Relaxed structures from a DFT study of PF3 adsorbed on Ru(0001) precovered with 5.9 P per nm²

They can include metastable forms and reference structures, such as a clean host or a free molecule. Learned potentials proposed many of the starting structures, and made any amorphous part.

A slab (F3P7Ru64), relaxed in rev-vdW-DF2 with the first 32 atoms held:
74
Lattice="10.8425 0 0 -5.4212 9.3898 0 0 0 22.5" pbc="T T F"
Ru 0 1.565 6
Ru 2.711 1.565 6
Ru 5.421 1.565 6
Ru 8.132 1.565 6
Ru -1.355 3.912 6
Ru 1.355 3.912 6
Ru 4.066 3.912 6
Ru 6.777 3.912 6
Ru -2.711 6.26 6
Ru 0 6.26 6
Ru 2.711 6.26 6
Ru 5.421 6.26 6
Ru -4.066 8.607 6
Ru -1.355 8.607 6
Ru 1.355 8.607 6
Ru 4.066 8.607 6
Ru 1.355 0.783 8.138
Ru 4.066 0.783 8.138
Ru 6.777 0.783 8.138
Ru 9.487 0.783 8.138
Ru 0 3.13 8.138
Ru 2.711 3.13 8.138
Ru 5.421 3.13 8.138
Ru 8.132 3.13 8.138
Ru -1.355 5.477 8.138
Ru 1.355 5.477 8.138
Ru 4.066 5.477 8.138
Ru 6.777 5.477 8.138
Ru -2.711 7.825 8.138
Ru 0 7.825 8.138
Ru 2.711 7.825 8.138
Ru 5.421 7.825 8.138
Ru 5.424 1.557 10.227
Ru -1.337 3.909 10.249
Ru -2.718 6.247 10.236
Ru 2.71 6.255 10.232
Ru -4.058 8.615 10.246
Ru 0.01 1.562 10.274
Ru 2.708 1.566 10.273
Ru 8.139 1.56 10.252
Ru 1.36 3.898 10.274
Ru 4.09 3.917 10.251
Ru 6.768 3.915 10.274
Ru 5.428 6.242 10.274
Ru 0.008 6.27 10.286
Ru -1.336 8.599 10.281
Ru 1.345 8.597 10.276
Ru 4.074 8.604 10.252
Ru 1.4 0.733 12.396
Ru 9.419 0.739 12.368
Ru 4.057 0.83 12.37
Ru 6.792 0.828 12.362
Ru 5.389 3.055 12.379
Ru 8.173 3.109 12.353
Ru -0.015 3.186 12.392
Ru -1.394 5.436 12.361
Ru 1.393 5.44 12.371
Ru 3.992 5.476 12.376
Ru -2.759 7.808 12.356
Ru 2.761 7.811 12.364
Ru 5.428 7.859 12.353
Ru 2.756 3.151 12.474
Ru 6.809 5.496 12.469
Ru 0.003 7.824 12.586
P -0.069 1.525 14.002
P 6.832 3.739 14.066
P -0.023 5.962 14.104
P 5.292 6.385 14.071
P -1.625 8.734 14.104
P 1.631 8.764 14.105
P 2.847 3.195 14.727
F 2.789 1.844 15.549
F 4.069 3.815 15.513
F 1.722 3.936 15.556

A slab (F3P7Ru64), relaxed in rev-vdW-DF2 with the first 32 atoms held:
74
Lattice="10.8425 0 0 -5.4212 9.3898 0 0 0 22.5" pbc="T T F"
Ru 0 1.565 6
Ru 2.711 1.565 6
Ru 5.421 1.565 6
Ru 8.132 1.565 6
Ru -1.355 3.912 6
Ru 1.355 3.912 6
Ru 4.066 3.912 6
Ru 6.777 3.912 6
Ru -2.711 6.26 6
Ru 0 6.26 6
Ru 2.711 6.26 6
Ru 5.421 6.26 6
Ru -4.066 8.607 6
Ru -1.355 8.607 6
Ru 1.355 8.607 6
Ru 4.066 8.607 6
Ru 1.355 0.783 8.138
Ru 4.066 0.783 8.138
Ru 6.777 0.783 8.138
Ru 9.487 0.783 8.138
Ru 0 3.13 8.138
Ru 2.711 3.13 8.138
Ru 5.421 3.13 8.138
Ru 8.132 3.13 8.138
Ru -1.355 5.477 8.138
Ru 1.355 5.477 8.138
Ru 4.066 5.477 8.138
Ru 6.777 5.477 8.138
Ru -2.711 7.825 8.138
Ru 0 7.825 8.138
Ru 2.711 7.825 8.138
Ru 5.421 7.825 8.138
Ru 0.01 1.563 10.246
Ru 5.423 1.561 10.219
Ru -2.714 6.246 10.223
Ru 2.71 6.26 10.239
Ru 4.074 8.61 10.236
Ru 2.707 1.571 10.288
Ru 8.136 1.557 10.257
Ru -1.338 3.915 10.253
Ru 1.357 3.894 10.264
Ru 4.09 3.91 10.251
Ru 6.768 3.912 10.273
Ru 5.43 6.246 10.272
Ru 0.01 6.262 10.28
Ru -4.059 8.617 10.262
Ru -1.339 8.607 10.281
Ru 1.351 8.6 10.271
Ru 5.407 7.85 12.348
Ru 9.424 0.735 12.362
Ru 4.043 0.792 12.392
Ru 6.771 0.827 12.363
Ru 5.395 3.064 12.382
Ru 8.183 3.106 12.361
Ru -0.012 3.18 12.389
Ru 1.389 5.432 12.375
Ru -1.397 5.454 12.361
Ru 4.014 5.485 12.37
Ru -2.716 7.837 12.36
Ru 2.766 7.817 12.373
Ru 1.395 0.736 12.471
Ru 2.759 3.177 12.482
Ru 6.818 5.502 12.451
Ru 0.001 7.82 12.481
P -0.161 1.576 14.026
P 6.84 3.764 14.06
P -0.035 6.06 14.088
P 5.325 6.38 14.078
P 1.51 8.719 14.079
P -2.577 9.263 14.157
P 2.921 3.41 14.722
F 2.905 4.828 15.419
F 4.175 2.831 15.49
F 1.837 2.764 15.68

A slab (F3P7Ru64), relaxed in rev-vdW-DF2 with the first 32 atoms held:
74
Lattice="10.8425 0 0 -5.4212 9.3898 0 0 0 22.5" pbc="T T F"
Ru 0 1.565 6
Ru 2.711 1.565 6
Ru 5.421 1.565 6
Ru 8.132 1.565 6
Ru -1.355 3.912 6
Ru 1.355 3.912 6
Ru 4.066 3.912 6
Ru 6.777 3.912 6
Ru -2.711 6.26 6
Ru 0 6.26 6
Ru 2.711 6.26 6
Ru 5.421 6.26 6
Ru -4.066 8.607 6
Ru -1.355 8.607 6
Ru 1.355 8.607 6
Ru 4.066 8.607 6
Ru 1.355 0.783 8.138
Ru 4.066 0.783 8.138
Ru 6.777 0.783 8.138
Ru 9.487 0.783 8.138
Ru 0 3.13 8.138
Ru 2.711 3.13 8.138
Ru 5.421 3.13 8.138
Ru 8.132 3.13 8.138
Ru -1.355 5.477 8.138
Ru 1.355 5.477 8.138
Ru 4.066 5.477 8.138
Ru 6.777 5.477 8.138
Ru -2.711 7.825 8.138
Ru 0 7.825 8.138
Ru 2.711 7.825 8.138
Ru 5.421 7.825 8.138
Ru 0.007 1.567 10.237
Ru 5.431 1.554 10.22
Ru -1.347 3.904 10.223
Ru 4.088 3.909 10.245
Ru 2.705 6.263 10.245
Ru -4.069 8.616 10.244
Ru 1.359 8.616 10.249
Ru 4.074 8.599 10.238
Ru 2.704 1.565 10.287
Ru 8.133 1.557 10.266
Ru 1.357 3.893 10.263
Ru 6.777 3.916 10.279
Ru -2.715 6.238 10.26
Ru 5.437 6.248 10.272
Ru 0.006 6.262 10.284
Ru -1.336 8.621 10.283
Ru 1.347 5.451 12.315
Ru 9.431 0.741 12.361
Ru 4.039 0.803 12.401
Ru 6.768 0.84 12.385
Ru 5.386 3.06 12.371
Ru 8.187 3.106 12.362
Ru -0.015 3.216 12.378
Ru -1.338 5.486 12.368
Ru 4.014 5.493 12.359
Ru -2.682 7.848 12.405
Ru 2.767 7.804 12.373
Ru 5.406 7.854 12.352
Ru 1.368 0.745 12.46
Ru 2.747 3.187 12.463
Ru 6.771 5.486 12.49
Ru -0.027 7.784 12.464
P -0.189 1.632 14.031
P 6.817 3.707 14.063
P 5.258 6.397 14.088
P 1.476 8.661 14.051
P 2.786 0.031 14.188
P -1.367 6.904 14.187
P 2.729 3.646 14.66
F 1.983 4.961 15.163
F 4.041 3.816 15.522
F 2.025 2.66 15.682

A slab (F3P7Ru64), relaxed in rev-vdW-DF2 with the first 32 atoms held:
74
Lattice="10.8425 0 0 -5.4212 9.3898 0 0 0 22.5" pbc="T T F"
Ru 0 1.565 6
Ru 2.711 1.565 6
Ru 5.421 1.565 6
Ru 8.132 1.565 6
Ru -1.355 3.912 6
Ru 1.355 3.912 6
Ru 4.066 3.912 6
Ru 6.777 3.912 6
Ru -2.711 6.26 6
Ru 0 6.26 6
Ru 2.711 6.26 6
Ru 5.421 6.26 6
Ru -4.066 8.607 6
Ru -1.355 8.607 6
Ru 1.355 8.607 6
Ru 4.066 8.607 6
Ru 1.355 0.783 8.138
Ru 4.066 0.783 8.138
Ru 6.777 0.783 8.138
Ru 9.487 0.783 8.138
Ru 0 3.13 8.138
Ru 2.711 3.13 8.138
Ru 5.421 3.13 8.138
Ru 8.132 3.13 8.138
Ru -1.355 5.477 8.138
Ru 1.355 5.477 8.138
Ru 4.066 5.477 8.138
Ru 6.777 5.477 8.138
Ru -2.711 7.825 8.138
Ru 0 7.825 8.138
Ru 2.711 7.825 8.138
Ru 5.421 7.825 8.138
Ru 5.432 1.559 10.212
Ru -1.331 3.916 10.22
Ru 4.084 3.92 10.246
Ru -2.715 6.245 10.238
Ru 4.077 8.609 10.245
Ru 0.002 1.565 10.251
Ru 2.708 1.561 10.286
Ru 8.142 1.561 10.259
Ru 1.353 3.91 10.275
Ru 6.775 3.914 10.256
Ru 5.43 6.247 10.271
Ru 0.013 6.258 10.27
Ru 2.685 6.258 10.265
Ru -4.055 8.613 10.262
Ru -1.339 8.611 10.279
Ru 1.363 8.601 10.255
Ru 2.776 3.152 12.311
Ru 9.439 0.743 12.379
Ru 4.039 0.81 12.387
Ru 6.774 0.842 12.355
Ru 5.369 3.068 12.364
Ru 8.182 3.119 12.358
Ru -0.029 3.175 12.387
Ru -1.381 5.456 12.352
Ru 4.026 5.473 12.371
Ru 6.8 5.493 12.447
Ru -2.707 7.845 12.39
Ru 0.011 7.844 12.429
Ru 2.762 7.82 12.378
Ru 5.408 7.851 12.358
Ru 1.392 0.737 12.455
Ru 1.354 5.402 12.706
P -0.106 1.594 14.048
P 6.795 3.737 14.056
P 5.317 6.366 14.084
P 1.524 8.752 14.07
P -0.395 6.396 14.162
P -2.597 9.354 14.164
P 1.926 4.804 14.756
F 3.002 3.656 15.038
F 0.843 4.2 15.74
F 2.509 5.876 15.754

A slab (P6Ru64), relaxed in rev-vdW-DF2 with the first 32 atoms held:
70
Lattice="10.8425 0 0 -5.4212 9.3898 0 0 0 22.5" pbc="T T F"
Ru 0 1.565 6
Ru 2.711 1.565 6
Ru 5.421 1.565 6
Ru 8.132 1.565 6
Ru -1.355 3.912 6
Ru 1.355 3.912 6
Ru 4.066 3.912 6
Ru 6.777 3.912 6
Ru -2.711 6.26 6
Ru 0 6.26 6
Ru 2.711 6.26 6
Ru 5.421 6.26 6
Ru -4.066 8.607 6
Ru -1.355 8.607 6
Ru 1.355 8.607 6
Ru 4.066 8.607 6
Ru 1.355 0.783 8.138
Ru 4.066 0.783 8.138
Ru 6.777 0.783 8.138
Ru 9.487 0.783 8.138
Ru 0 3.13 8.138
Ru 2.711 3.13 8.138
Ru 5.421 3.13 8.138
Ru 8.132 3.13 8.138
Ru -1.355 5.477 8.138
Ru 1.355 5.477 8.138
Ru 4.066 5.477 8.138
Ru 6.777 5.477 8.138
Ru -2.711 7.825 8.138
Ru 0 7.825 8.138
Ru 2.711 7.825 8.138
Ru 5.421 7.825 8.138
Ru 5.433 1.551 10.234
Ru -1.341 3.913 10.249
Ru -2.717 6.248 10.229
Ru 2.711 6.266 10.24
Ru -4.056 8.61 10.247
Ru 0.004 1.56 10.28
Ru 2.708 1.561 10.271
Ru 8.145 1.561 10.265
Ru 1.357 3.901 10.271
Ru 4.088 3.915 10.26
Ru 6.773 3.916 10.268
Ru 5.431 6.244 10.268
Ru 0.005 6.275 10.28
Ru -1.333 8.595 10.278
Ru 1.343 8.596 10.29
Ru 4.077 8.61 10.263
Ru 2.756 3.152 12.321
Ru 1.422 0.732 12.395
Ru 9.436 0.749 12.392
Ru 6.796 0.831 12.373
Ru 4.048 0.852 12.373
Ru 5.358 3.06 12.382
Ru 8.165 3.113 12.363
Ru -0.007 3.207 12.391
Ru -1.393 5.442 12.363
Ru 1.408 5.42 12.374
Ru 3.98 5.449 12.379
Ru -2.756 7.805 12.359
Ru 2.765 7.815 12.373
Ru 5.427 7.854 12.36
Ru 6.811 5.497 12.465
Ru -0.002 7.818 12.619
P 0.012 1.57 14.001
P 6.791 3.737 14.068
P -0.002 5.909 14.113
P 5.276 6.357 14.07
P -1.656 8.774 14.111
P 1.628 8.762 14.111
